Relaxed structures from a DFT study of these cases:
- MoCl5 adsorbed on a full inhibitor layer of 3-hexyne (bound by hexyne → C6H9* + ½ H2; 3.2 per nm²) on bare Ru(0001)
- the reaction MoCl5 → MoCl4* + Cl* at a full inhibitor layer of 3-hexyne (bound by hexyne → C6H9* + ½ H2; 3.2 per nm²) on bare Ru(0001)
- MoCl5 adsorbed on a full inhibitor layer of 3-hexyne (bound by hexyne → C6H9* + ½ H2; 3.2 per nm²), less one molecule per cell, on bare Ru(0001)
- the reaction MoCl5 → MoCl4* + Cl* at a full inhibitor layer of 3-hexyne (bound by hexyne → C6H9* + ½ H2; 3.2 per nm²), less one molecule per cell, on bare Ru(0001)

They can include metastable forms and reference structures, such as a clean host or a free molecule. Learned potentials proposed many of the starting structures, and made any amorphous part.

A slab (C30Cl5H45MoRu100, net moment 1.8 μB), relaxed in r2SCAN+rVV10 with the first 50 atoms held:
181
Lattice="13.485 0 0 -6.7425 11.6784 0 0 0 27.5" pbc="T T F"
Ru 0 1.557 6
Ru 2.697 1.557 6
Ru 5.394 1.557 6
Ru 8.091 1.557 6
Ru 10.788 1.557 6
Ru -1.349 3.893 6
Ru 1.348 3.893 6
Ru 4.045 3.893 6
Ru 6.742 3.893 6
Ru 9.439 3.893 6
Ru -2.697 6.229 6
Ru 0 6.229 6
Ru 2.697 6.229 6
Ru 5.394 6.229 6
Ru 8.091 6.229 6
Ru -4.046 8.564 6
Ru -1.349 8.564 6
Ru 1.348 8.564 6
Ru 4.045 8.564 6
Ru 6.742 8.564 6
Ru -5.394 10.9 6
Ru -2.697 10.9 6
Ru 0 10.9 6
Ru 2.697 10.9 6
Ru 5.394 10.9 6
Ru 1.348 0.779 8.126
Ru 4.045 0.779 8.126
Ru 6.742 0.779 8.126
Ru 9.439 0.779 8.126
Ru 12.136 0.779 8.126
Ru 0 3.114 8.126
Ru 2.697 3.114 8.126
Ru 5.394 3.114 8.126
Ru 8.091 3.114 8.126
Ru 10.788 3.114 8.126
Ru -1.349 5.45 8.126
Ru 1.348 5.45 8.126
Ru 4.045 5.45 8.126
Ru 6.742 5.45 8.126
Ru 9.439 5.45 8.126
Ru -2.697 7.786 8.126
Ru 0 7.786 8.126
Ru 2.697 7.786 8.126
Ru 5.394 7.786 8.126
Ru 8.091 7.786 8.126
Ru -4.046 10.121 8.126
Ru -1.349 10.121 8.126
Ru 1.348 10.121 8.126
Ru 4.045 10.121 8.126
Ru 6.742 10.121 8.126
Ru -0.009 1.549 10.237
Ru 8.095 1.561 10.25
Ru 10.79 1.56 10.233
Ru -1.353 3.89 10.231
Ru 1.342 3.902 10.2
Ru 4.043 3.878 10.226
Ru 9.434 3.91 10.23
Ru 0 6.241 10.249
Ru 2.701 6.21 10.238
Ru -4.044 8.557 10.214
Ru -1.34 8.569 10.234
Ru 1.357 8.568 10.239
Ru 4.039 8.56 10.234
Ru 6.738 8.574 10.25
Ru -2.701 10.897 10.249
Ru 0.01 10.905 10.235
Ru 2.698 10.918 10.246
Ru 5.394 10.895 10.244
Ru 2.703 1.57 10.254
Ru 5.407 1.572 10.254
Ru 6.729 3.878 10.255
Ru -2.694 6.242 10.267
Ru 5.386 6.209 10.271
Ru 8.097 6.235 10.269
Ru -5.389 10.881 10.252
Ru 1.364 0.758 12.273
Ru 4.01 0.753 12.281
Ru 0.029 3.129 12.342
Ru 2.692 3.078 12.328
Ru 8.069 3.13 12.334
Ru 10.742 3.188 12.33
Ru 1.331 5.44 12.268
Ru -1.312 5.462 12.291
Ru 6.75 5.483 12.301
Ru 2.663 7.724 12.347
Ru -2.624 7.76 12.349
Ru 0 7.782 12.344
Ru 5.438 7.776 12.288
Ru -1.342 10.124 12.265
Ru 1.316 10.139 12.345
Ru 6.725 10.151 12.289
Ru 6.782 0.731 12.379
Ru 12.146 0.732 12.377
Ru 9.473 0.822 12.355
Ru 4.04 5.506 12.382
Ru 9.472 5.511 12.366
Ru 8.009 7.755 12.377
Ru -4.031 10.141 12.356
Ru 4.061 10.107 12.388
Ru 5.413 3.108 12.711
C -1.331 2.324 13.784
C -4.1 8.529 13.782
C 2.667 9.201 13.813
C 10.887 1.725 13.871
C -3.966 7.126 13.922
C 1.363 8.653 13.902
C 4.222 4.183 14.041
C 6.467 1.973 14.083
C 3.566 2.964 14.123
C 7.127 3.185 14.144
C -0.304 3.02 14.481
C -4.077 9.781 14.496
C 3.733 9.805 14.541
H 5.301 0.27 14.565
C 6.296 0.708 14.638
C 4.283 5.475 14.593
H -1.387 4.884 14.668
H 7.277 9.933 14.699
H 5.272 5.889 14.779
H 5.097 8.133 14.803
H -1.311 7.988 14.859
H 2.787 1.221 15.04
H 0.447 2.395 14.959
H -3.141 9.998 15.012
H 3.474 10.746 15.012
H 9.425 0.793 15.111
H 7.249 5.088 15.094
H -0.932 9.69 15.102
C 10.263 1.482 15.224
C -0.628 4.292 15.207
H 9.595 5.407 15.199
C -5.303 10.293 15.206
H -5.346 11.385 15.215
C 3.355 2.108 15.341
H 2.258 5.464 15.296
C 9.615 6.494 15.29
C 0.775 8.365 15.276
C 7.323 4.03 15.365
H 0.253 4.918 15.352
H 3.07 7.023 15.447
C -0.701 8.678 15.449
C 4.711 9.001 15.354
H 9.821 2.431 15.548
C 3.208 5.949 15.526
H 0.925 7.305 15.492
H 1.031 11.041 15.497
H 5.56 9.615 15.646
H 4.323 1.741 15.694
H 8.37 3.904 15.666
H -2.883 6.733 15.704
C 7.125 0.191 15.787
H 7.567 7.063 15.765
H 11.88 0.19 15.88
H 1.365 8.91 16.023
H 7.748 0.979 16.207
H 1.763 3.34 16.225
H -1.039 4.069 16.198
H -5.35 9.951 16.247
C 11.249 0.987 16.279
H 5.382 3.883 16.332
C 8.543 6.993 16.255
H 4.247 8.632 16.277
C 2.665 2.806 16.516
H -0.991 8.583 16.499
H 11.897 1.792 16.625
C 6.434 3.719 16.563
H 3.458 5.723 16.568
H 8.805 7.978 16.634
H -0.274 11.502 16.581
H 6.55 2.686 16.892
H 3.328 3.522 16.999
H 8.473 6.327 17.115
H 10.716 0.609 17.153
H 2.378 2.068 17.267
H 6.704 4.364 17.401
Cl 10.289 4.227 17.89
Cl 0.468 6.161 17.975
Cl -2.476 7.312 18.711
Cl -0.28 3.11 18.814
Mo -1.387 5.211 18.918
Cl -1.44 5.23 21.143

A slab (C30H45Ru100), relaxed in r2SCAN+rVV10 with the first 50 atoms held:
175
Lattice="13.485 0 0 -6.7425 11.6784 0 0 0 25" pbc="T T F"
Ru 0 1.557 6
Ru 2.697 1.557 6
Ru 5.394 1.557 6
Ru 8.091 1.557 6
Ru 10.788 1.557 6
Ru -1.349 3.893 6
Ru 1.348 3.893 6
Ru 4.045 3.893 6
Ru 6.742 3.893 6
Ru 9.439 3.893 6
Ru -2.697 6.229 6
Ru 0 6.229 6
Ru 2.697 6.229 6
Ru 5.394 6.229 6
Ru 8.091 6.229 6
Ru -4.046 8.564 6
Ru -1.349 8.564 6
Ru 1.348 8.564 6
Ru 4.045 8.564 6
Ru 6.742 8.564 6
Ru -5.394 10.9 6
Ru -2.697 10.9 6
Ru 0 10.9 6
Ru 2.697 10.9 6
Ru 5.394 10.9 6
Ru 1.348 0.779 8.126
Ru 4.045 0.779 8.126
Ru 6.742 0.779 8.126
Ru 9.439 0.779 8.126
Ru 12.136 0.779 8.126
Ru 0 3.114 8.126
Ru 2.697 3.114 8.126
Ru 5.394 3.114 8.126
Ru 8.091 3.114 8.126
Ru 10.788 3.114 8.126
Ru -1.349 5.45 8.126
Ru 1.348 5.45 8.126
Ru 4.045 5.45 8.126
Ru 6.742 5.45 8.126
Ru 9.439 5.45 8.126
Ru -2.697 7.786 8.126
Ru 0 7.786 8.126
Ru 2.697 7.786 8.126
Ru 5.394 7.786 8.126
Ru 8.091 7.786 8.126
Ru -4.046 10.121 8.126
Ru -1.349 10.121 8.126
Ru 1.348 10.121 8.126
Ru 4.045 10.121 8.126
Ru 6.742 10.121 8.126
Ru -0.011 1.548 10.24
Ru 2.7 1.567 10.248
Ru 8.091 1.554 10.245
Ru 10.792 1.561 10.234
Ru -1.353 3.889 10.231
Ru 1.335 3.901 10.197
Ru 4.046 3.881 10.223
Ru 6.728 3.879 10.248
Ru 9.437 3.911 10.227
Ru 0.002 6.241 10.246
Ru 2.705 6.206 10.24
Ru -4.046 8.559 10.212
Ru -1.338 8.572 10.232
Ru 1.357 8.568 10.238
Ru 4.04 8.559 10.237
Ru -2.699 10.895 10.247
Ru 0.012 10.907 10.241
Ru 2.698 10.916 10.247
Ru 5.408 1.572 10.258
Ru -2.694 6.244 10.264
Ru 5.382 6.207 10.277
Ru 8.097 6.236 10.267
Ru 6.739 8.572 10.257
Ru -5.388 10.88 10.252
Ru 5.394 10.902 10.255
Ru 4.007 0.747 12.279
Ru 1.357 0.755 12.27
Ru 9.477 0.817 12.342
Ru 2.698 3.079 12.3
Ru 8.077 3.124 12.305
Ru 10.744 3.187 12.343
Ru 1.336 5.438 12.264
Ru -1.31 5.47 12.283
Ru 6.749 5.479 12.3
Ru 2.664 7.715 12.348
Ru -2.625 7.761 12.341
Ru 0.001 7.78 12.343
Ru 5.434 7.774 12.291
Ru -1.342 10.124 12.266
Ru 6.726 10.15 12.292
Ru 6.78 0.726 12.4
Ru 12.131 0.751 12.398
Ru 0.03 3.127 12.362
Ru 4.039 5.488 12.414
Ru 9.481 5.515 12.358
Ru 8.003 7.752 12.389
Ru -4.029 10.143 12.363
Ru 1.32 10.136 12.351
Ru 4.067 10.103 12.391
Ru 5.426 3.095 12.72
C -1.353 2.41 13.825
C -4.114 8.514 13.783
C 2.685 9.168 13.809
C 10.894 1.758 13.918
C -3.927 7.114 13.927
C 1.367 8.653 13.904
C 6.504 2.003 14.109
C 3.586 2.884 14.074
C 7.163 3.218 14.115
C 4.227 4.112 14.059
C -0.298 3.108 14.499
C -4.067 9.769 14.497
C 3.761 9.76 14.534
H 5.346 0.314 14.641
C 4.279 5.389 14.64
C 6.345 0.741 14.674
H -1.361 4.98 14.682
H 7.291 10.005 14.696
H 5.261 5.826 14.802
H 5.119 8.082 14.777
H 3.422 0.905 14.853
H 7.395 5.165 14.935
H -1.296 8.057 14.863
H 0.405 2.468 15.029
H -3.124 9.968 15.009
H 3.5 10.694 15.02
H 9.114 1.709 15.055
H 0.359 5.086 15.061
H -0.884 9.746 15.088
C 10.181 1.585 15.24
C 3.227 1.935 15.183
H 2.133 1.974 15.242
C -0.521 4.448 15.157
H 9.735 5.427 15.229
C -5.277 10.292 15.227
C 7.47 4.123 15.269
C -3.713 6.513 15.301
C 0.793 8.394 15.291
C 4.729 8.938 15.343
H -5.268 11.383 15.29
H 1.247 11.205 15.423
H 8.536 3.978 15.466
H 2.304 5.245 15.457
H 3.003 6.866 15.545
H 0.933 7.335 15.525
C -0.679 8.737 15.455
H 10.309 0.56 15.595
C 3.225 5.804 15.627
H -2.685 6.748 15.599
H 5.577 9.546 15.654
C 7.214 0.203 15.788
H 10.569 3.567 16.043
H 7.78 7.018 16.019
H 1.392 8.957 16.018
H -0.759 4.357 16.225
H -5.356 9.897 16.25
H 7.708 1.009 16.332
H 4.254 8.544 16.252
C 10.62 2.524 16.357
H 5.643 4.115 16.441
C 8.814 7.02 16.374
H -0.981 8.677 16.504
H -0.14 11.327 16.502
H 4.877 1.971 16.59
C 3.805 2.153 16.572
C 6.706 3.93 16.57
H 11.646 2.318 16.667
H 3.557 5.613 16.656
H -4.423 8.042 16.658
H 3.623 3.17 16.924
H 6.83 2.917 16.957
H 9.97 2.395 17.226
H 3.332 1.464 17.276
H 7.084 4.623 17.325
H 8.875 6.397 17.268

A slab (C30Cl5H45MoRu100, net moment 2.4 μB), relaxed in r2SCAN+rVV10 with the first 50 atoms held:
181
Lattice="13.485 0 0 -6.7425 11.6784 0 0 0 27.5" pbc="T T F"
Ru 0 1.557 6
Ru 2.697 1.557 6
Ru 5.394 1.557 6
Ru 8.091 1.557 6
Ru 10.788 1.557 6
Ru -1.349 3.893 6
Ru 1.348 3.893 6
Ru 4.045 3.893 6
Ru 6.742 3.893 6
Ru 9.439 3.893 6
Ru -2.697 6.229 6
Ru 0 6.229 6
Ru 2.697 6.229 6
Ru 5.394 6.229 6
Ru 8.091 6.229 6
Ru -4.046 8.564 6
Ru -1.349 8.564 6
Ru 1.348 8.564 6
Ru 4.045 8.564 6
Ru 6.742 8.564 6
Ru -5.394 10.9 6
Ru -2.697 10.9 6
Ru 0 10.9 6
Ru 2.697 10.9 6
Ru 5.394 10.9 6
Ru 1.348 0.779 8.126
Ru 4.045 0.779 8.126
Ru 6.742 0.779 8.126
Ru 9.439 0.779 8.126
Ru 12.136 0.779 8.126
Ru 0 3.114 8.126
Ru 2.697 3.114 8.126
Ru 5.394 3.114 8.126
Ru 8.091 3.114 8.126
Ru 10.788 3.114 8.126
Ru -1.349 5.45 8.126
Ru 1.348 5.45 8.126
Ru 4.045 5.45 8.126
Ru 6.742 5.45 8.126
Ru 9.439 5.45 8.126
Ru -2.697 7.786 8.126
Ru 0 7.786 8.126
Ru 2.697 7.786 8.126
Ru 5.394 7.786 8.126
Ru 8.091 7.786 8.126
Ru -4.046 10.121 8.126
Ru -1.349 10.121 8.126
Ru 1.348 10.121 8.126
Ru 4.045 10.121 8.126
Ru 6.742 10.121 8.126
Ru -0.015 1.562 10.25
Ru 10.792 1.562 10.239
Ru -1.351 3.885 10.239
Ru 1.337 3.895 10.202
Ru 4.044 3.88 10.219
Ru 9.424 3.915 10.213
Ru -2.692 6.23 10.25
Ru 0.004 6.241 10.247
Ru 2.707 6.208 10.232
Ru -4.048 8.564 10.217
Ru -1.334 8.57 10.234
Ru 1.358 8.569 10.235
Ru 4.043 8.559 10.232
Ru -5.382 10.877 10.239
Ru 0.014 10.905 10.244
Ru 2.696 10.915 10.248
Ru 2.703 1.571 10.257
Ru 5.412 1.574 10.259
Ru 8.095 1.561 10.252
Ru 6.733 3.877 10.255
Ru 5.388 6.209 10.274
Ru 8.102 6.247 10.279
Ru 6.742 8.564 10.251
Ru -2.706 10.895 10.258
Ru 5.389 10.905 10.253
Ru 1.371 0.745 12.283
Ru 4.019 0.756 12.282
Ru 9.457 0.805 12.33
Ru 2.698 3.076 12.312
Ru 8.083 3.142 12.346
Ru 10.731 3.21 12.328
Ru 1.335 5.439 12.26
Ru -1.305 5.469 12.285
Ru 6.753 5.482 12.303
Ru -2.592 7.747 12.328
Ru 2.668 7.722 12.334
Ru 0.011 7.786 12.339
Ru 5.439 7.767 12.292
Ru -1.332 10.132 12.262
Ru 6.744 10.128 12.282
Ru 6.786 0.726 12.392
Ru 12.149 0.732 12.421
Ru 0.028 3.167 12.389
Ru 4.038 5.497 12.377
Ru 9.462 5.506 12.353
Ru 8.048 7.754 12.388
Ru -4.01 10.129 12.375
Ru 1.33 10.134 12.358
Ru 4.048 10.085 12.378
Ru 5.427 3.091 12.7
C 10.905 1.725 13.845
C -1.49 2.6 13.827
C -3.878 8.489 13.798
C 2.716 9.149 13.828
C -3.971 7.085 13.92
C 1.397 8.645 13.918
C 4.172 4.125 13.994
C 6.51 2.001 14.094
C 3.609 2.865 14.078
C 7.133 3.238 14.156
Cl -6.663 11.588 14.235
C -0.41 3.194 14.538
H 5.104 7.907 14.524
C -3.665 9.72 14.51
C 3.842 9.687 14.52
H 5.328 0.32 14.586
C 6.337 0.726 14.636
H -1.103 5.262 14.608
C 4.169 5.408 14.579
H -2.608 9.93 14.662
H 5.126 5.843 14.847
H 9.492 0.513 14.888
H -1.27 8.034 14.897
H 2.081 5.467 15.01
H 3.435 0.984 15.063
C 10.129 1.38 15.087
H 0.214 2.494 15.096
H 7.397 5.155 15.064
H 9.564 5.312 15.122
C 4.873 8.793 15.142
H 3.663 10.586 15.102
H 9.433 2.206 15.242
C 3.328 2.048 15.303
C -0.651 4.494 15.261
C 9.69 6.39 15.255
C 0.838 8.298 15.293
H 5.802 9.323 15.343
H -0.813 9.686 15.302
C 7.095 4.146 15.36
H 0.958 7.224 15.439
H 2.254 2.169 15.495
C 3.023 5.792 15.463
C -0.619 8.64 15.533
H 0.974 10.957 15.496
H -2.75 6.528 15.553
H 2.984 6.869 15.603
H 6.056 4.226 15.684
H 0.275 4.907 15.66
H -5.463 9.693 15.716
C -4.474 10.144 15.707
C 7.156 0.171 15.777
H -4.594 11.224 15.767
H 7.745 7.009 16.025
H 1.466 8.785 16.047
H -1.348 4.356 16.099
H 4.502 8.37 16.096
H 11.657 0.321 16.233
H 7.867 0.899 16.153
C 10.961 1.152 16.344
H 5.181 2.208 16.429
H 8.974 3.729 16.427
C 8.78 6.913 16.361
H 3.106 5.336 16.456
H 11.544 2.043 16.587
C 4.116 2.395 16.562
C 7.894 3.7 16.584
H -0.883 8.467 16.581
H -3.956 9.837 16.622
H -0.247 11.572 16.604
H -4.381 7.891 16.702
H 3.991 3.442 16.838
H 7.619 2.691 16.888
H 10.308 0.929 17.19
H 8.796 6.243 17.22
H 3.768 1.785 17.399
H 7.659 4.362 17.419
Cl 5.487 6.423 17.951
Cl 2.927 9.653 18.135
Cl 6.49 10.075 18.147
Mo 4.883 8.547 18.601
Cl 4.841 8.303 20.838

A slab (C30Cl5H45MoRu100, net moment 2.3 μB), relaxed in r2SCAN+rVV10 with the first 50 atoms held:
181
Lattice="13.485 0 0 -6.7425 11.6784 0 0 0 27.5" pbc="T T F"
Ru 0 1.557 6
Ru 2.697 1.557 6
Ru 5.394 1.557 6
Ru 8.091 1.557 6
Ru 10.788 1.557 6
Ru -1.349 3.893 6
Ru 1.348 3.893 6
Ru 4.045 3.893 6
Ru 6.742 3.893 6
Ru 9.439 3.893 6
Ru -2.697 6.229 6
Ru 0 6.229 6
Ru 2.697 6.229 6
Ru 5.394 6.229 6
Ru 8.091 6.229 6
Ru -4.046 8.564 6
Ru -1.349 8.564 6
Ru 1.348 8.564 6
Ru 4.045 8.564 6
Ru 6.742 8.564 6
Ru -5.394 10.9 6
Ru -2.697 10.9 6
Ru 0 10.9 6
Ru 2.697 10.9 6
Ru 5.394 10.9 6
Ru 1.348 0.779 8.126
Ru 4.045 0.779 8.126
Ru 6.742 0.779 8.126
Ru 9.439 0.779 8.126
Ru 12.136 0.779 8.126
Ru 0 3.114 8.126
Ru 2.697 3.114 8.126
Ru 5.394 3.114 8.126
Ru 8.091 3.114 8.126
Ru 10.788 3.114 8.126
Ru -1.349 5.45 8.126
Ru 1.348 5.45 8.126
Ru 4.045 5.45 8.126
Ru 6.742 5.45 8.126
Ru 9.439 5.45 8.126
Ru -2.697 7.786 8.126
Ru 0 7.786 8.126
Ru 2.697 7.786 8.126
Ru 5.394 7.786 8.126
Ru 8.091 7.786 8.126
Ru -4.046 10.121 8.126
Ru -1.349 10.121 8.126
Ru 1.348 10.121 8.126
Ru 4.045 10.121 8.126
Ru 6.742 10.121 8.126
Ru -0.014 1.559 10.246
Ru 8.096 1.558 10.248
Ru 10.791 1.56 10.24
Ru -1.35 3.886 10.236
Ru 1.34 3.895 10.203
Ru 4.044 3.878 10.226
Ru 9.425 3.916 10.206
Ru 0.005 6.241 10.247
Ru 2.706 6.208 10.236
Ru -4.046 8.562 10.217
Ru -1.334 8.569 10.237
Ru 1.36 8.567 10.236
Ru 4.044 8.559 10.232
Ru -5.382 10.876 10.239
Ru 0.014 10.9 10.237
Ru 2.696 10.917 10.25
Ru 2.708 1.572 10.258
Ru 5.411 1.571 10.255
Ru 6.728 3.877 10.254
Ru -2.692 6.228 10.251
Ru 5.386 6.21 10.274
Ru 8.103 6.247 10.28
Ru 6.741 8.565 10.253
Ru -2.707 10.895 10.257
Ru 5.391 10.907 10.254
Ru 1.375 0.745 12.28
Ru 4.019 0.753 12.28
Ru 9.461 0.813 12.338
Ru 2.692 3.085 12.325
Ru 8.072 3.132 12.329
Ru 10.722 3.204 12.322
Ru 1.339 5.44 12.262
Ru -1.303 5.467 12.284
Ru 6.754 5.482 12.298
Ru -2.582 7.74 12.331
Ru 2.678 7.72 12.34
Ru 0.015 7.785 12.345
Ru 5.441 7.767 12.292
Ru -1.332 10.131 12.26
Ru 6.744 10.132 12.285
Ru 6.787 0.721 12.385
Ru 12.14 0.74 12.436
Ru 0.028 3.165 12.372
Ru 4.048 5.499 12.388
Ru 9.46 5.507 12.359
Ru 8.042 7.754 12.387
Ru -4.01 10.128 12.376
Ru 1.328 10.132 12.356
Ru 4.047 10.093 12.377
Ru 5.418 3.097 12.711
C -1.489 2.586 13.81
C -3.875 8.479 13.784
C 2.71 9.178 13.821
C 10.878 1.745 13.87
C -3.98 7.074 13.918
C 1.407 8.631 13.914
C 4.234 4.162 14.039
C 6.465 1.946 14.082
C 3.569 2.947 14.112
C 7.125 3.16 14.139
Cl -6.634 11.599 14.238
C -0.406 3.195 14.505
C -3.659 9.698 14.512
C 3.811 9.757 14.523
H 5.308 0.237 14.577
C 6.299 0.683 14.646
H -1.26 5.193 14.607
C 4.313 5.45 14.596
H 5.12 8.021 14.633
H -2.602 9.908 14.665
H 5.306 5.851 14.784
H -1.23 7.984 14.911
H 9.442 0.662 15.023
H 2.755 1.207 14.991
H 0.237 2.506 15.05
H 7.194 5.056 15.098
H 9.671 5.329 15.146
H 3.59 10.676 15.057
C 10.16 1.471 15.169
C -0.636 4.509 15.207
C 4.85 8.92 15.21
C 3.338 2.074 15.314
H 2.293 5.474 15.286
C 9.65 6.414 15.277
C 0.876 8.275 15.299
H 9.551 2.357 15.371
C 7.299 4.002 15.365
H 0.302 5.024 15.419
H 1.029 7.205 15.441
H 5.761 9.487 15.393
H -0.8 9.633 15.354
C 3.253 5.924 15.545
H 3.147 7.004 15.504
H 1.009 11 15.536
C -0.584 8.585 15.558
H 4.297 1.689 15.676
H 8.348 3.907 15.669
H -2.847 6.685 15.667
H -5.472 9.67 15.697
C -4.465 10.079 15.725
C 7.13 0.179 15.801
H 7.6 6.937 15.807
H -4.538 11.158 15.856
H 1.502 8.78 16.043
H 11.663 0.282 16.208
H 7.785 0.959 16.185
H 1.75 3.31 16.16
H -1.168 4.365 16.159
H 4.476 8.548 16.18
H 5.358 3.793 16.312
C 8.574 6.815 16.287
C 11.059 1.175 16.363
C 2.635 2.766 16.483
H 11.742 2.005 16.553
C 6.41 3.659 16.555
H 3.499 5.656 16.578
H -0.836 8.382 16.603
H -3.968 9.69 16.621
H -0.268 11.543 16.618
H 8.812 7.757 16.773
H 6.554 2.628 16.879
H 3.296 3.472 16.986
H 8.473 6.058 17.066
H 2.327 2.018 17.217
H 10.453 1.017 17.257
H 6.643 4.312 17.398
Cl 2.83 9.923 18.13
Cl 6.534 10.424 18.166
Cl 5.561 6.919 18.296
Mo 4.85 9.04 18.764
Cl 4.725 9.116 21.006

A slab (C30H45Ru100), relaxed in r2SCAN+rVV10 with the first 50 atoms held:
175
Lattice="13.485 0 0 -6.7425 11.6784 0 0 0 25" pbc="T T F"
Ru 0 1.557 6
Ru 2.697 1.557 6
Ru 5.394 1.557 6
Ru 8.091 1.557 6
Ru 10.788 1.557 6
Ru -1.349 3.893 6
Ru 1.348 3.893 6
Ru 4.045 3.893 6
Ru 6.742 3.893 6
Ru 9.439 3.893 6
Ru -2.697 6.229 6
Ru 0 6.229 6
Ru 2.697 6.229 6
Ru 5.394 6.229 6
Ru 8.091 6.229 6
Ru -4.046 8.564 6
Ru -1.349 8.564 6
Ru 1.348 8.564 6
Ru 4.045 8.564 6
Ru 6.742 8.564 6
Ru -5.394 10.9 6
Ru -2.697 10.9 6
Ru 0 10.9 6
Ru 2.697 10.9 6
Ru 5.394 10.9 6
Ru 1.348 0.779 8.126
Ru 4.045 0.779 8.126
Ru 6.742 0.779 8.126
Ru 9.439 0.779 8.126
Ru 12.136 0.779 8.126
Ru 0 3.114 8.126
Ru 2.697 3.114 8.126
Ru 5.394 3.114 8.126
Ru 8.091 3.114 8.126
Ru 10.788 3.114 8.126
Ru -1.349 5.45 8.126
Ru 1.348 5.45 8.126
Ru 4.045 5.45 8.126
Ru 6.742 5.45 8.126
Ru 9.439 5.45 8.126
Ru -2.697 7.786 8.126
Ru 0 7.786 8.126
Ru 2.697 7.786 8.126
Ru 5.394 7.786 8.126
Ru 8.091 7.786 8.126
Ru -4.046 10.121 8.126
Ru -1.349 10.121 8.126
Ru 1.348 10.121 8.126
Ru 4.045 10.121 8.126
Ru 6.742 10.121 8.126
Ru -0.01 1.55 10.238
Ru 8.094 1.559 10.249
Ru 10.79 1.559 10.231
Ru -1.353 3.888 10.236
Ru 1.341 3.902 10.203
Ru 4.044 3.877 10.225
Ru 9.437 3.907 10.23
Ru 0.001 6.24 10.247
Ru 2.701 6.21 10.237
Ru -4.044 8.559 10.213
Ru -1.339 8.571 10.234
Ru 1.357 8.569 10.238
Ru 4.039 8.56 10.235
Ru -2.701 10.897 10.247
Ru 0.012 10.907 10.235
Ru 2.698 10.918 10.249
Ru 5.396 10.894 10.245
Ru 2.702 1.569 10.252
Ru 5.407 1.574 10.254
Ru 6.73 3.878 10.254
Ru -2.694 6.242 10.261
Ru 5.385 6.209 10.269
Ru 8.098 6.236 10.268
Ru 6.741 8.572 10.254
Ru -5.388 10.881 10.253
Ru 4.007 0.749 12.279
Ru 1.365 0.755 12.273
Ru 2.69 3.074 12.324
Ru 8.073 3.133 12.333
Ru 10.743 3.196 12.338
Ru 1.326 5.443 12.267
Ru -1.309 5.468 12.286
Ru 6.75 5.483 12.298
Ru 2.662 7.724 12.347
Ru -2.621 7.759 12.345
Ru -0.001 7.779 12.346
Ru 5.438 7.776 12.288
Ru -1.343 10.126 12.263
Ru 1.314 10.141 12.349
Ru 6.725 10.152 12.29
Ru 6.782 0.729 12.388
Ru 12.149 0.729 12.382
Ru 9.476 0.824 12.354
Ru 0.029 3.14 12.363
Ru 4.039 5.508 12.385
Ru 9.473 5.512 12.361
Ru 8.005 7.751 12.384
Ru -4.03 10.14 12.367
Ru 4.063 10.109 12.392
Ru 5.41 3.112 12.717
C -1.318 2.311 13.784
C -4.094 8.5 13.784
C 2.664 9.193 13.809
C 10.888 1.725 13.872
C -3.947 7.094 13.917
C 1.355 8.651 13.902
C 4.219 4.189 14.037
C 6.473 1.986 14.079
C 3.569 2.966 14.115
C 7.126 3.204 14.137
C -0.297 2.999 14.507
C -4.065 9.753 14.501
C 3.726 9.806 14.541
H 5.319 0.275 14.576
C 6.312 0.719 14.638
C 4.276 5.484 14.587
H 7.294 9.907 14.721
H -1.406 4.825 14.786
H 5.261 5.905 14.779
H 5.088 8.135 14.812
H 0.465 2.36 14.949
H -1.319 8.063 14.887
H 2.786 1.225 15.035
H -3.124 9.973 15.007
H 3.452 10.741 15.018
H 9.451 0.804 15.15
H 7.255 5.106 15.095
H -0.89 9.749 15.118
C 10.292 1.488 15.24
H 9.631 5.368 15.179
C -5.284 10.249 15.237
C 3.365 2.105 15.332
C -0.645 4.228 15.307
H 2.244 5.479 15.257
C 9.715 6.452 15.279
C 0.78 8.378 15.288
H -5.323 11.34 15.273
C 7.321 4.046 15.363
H 3.058 7.034 15.428
C 4.703 9.004 15.361
H 0.225 4.87 15.461
C 3.192 5.96 15.51
H 0.906 7.314 15.503
C -0.687 8.736 15.471
H 1.062 11.071 15.504
H 9.86 2.439 15.574
H -2.736 6.636 15.593
H 5.556 9.618 15.645
H 4.334 1.727 15.675
H 8.364 3.905 15.671
C 7.15 0.219 15.789
H 11.893 0.16 15.849
H 7.74 7.057 15.961
H 1.391 8.919 16.023
H 7.771 1.017 16.194
H 1.784 3.329 16.216
C 11.294 0.971 16.27
H 5.367 3.898 16.292
H -1.053 3.971 16.296
C 8.76 6.977 16.347
H 4.242 8.637 16.287
H -5.333 9.877 16.269
C 2.689 2.803 16.513
C 6.412 3.738 16.548
H -0.973 8.67 16.525
H 11.984 1.755 16.582
H 3.427 5.731 16.558
H -0.241 11.537 16.593
H -4.423 7.969 16.681
H 6.523 2.704 16.88
H 3.356 3.529 16.979
H 10.778 0.597 17.157
H 8.751 6.315 17.216
H 2.421 2.063 17.271
H 6.658 4.389 17.39
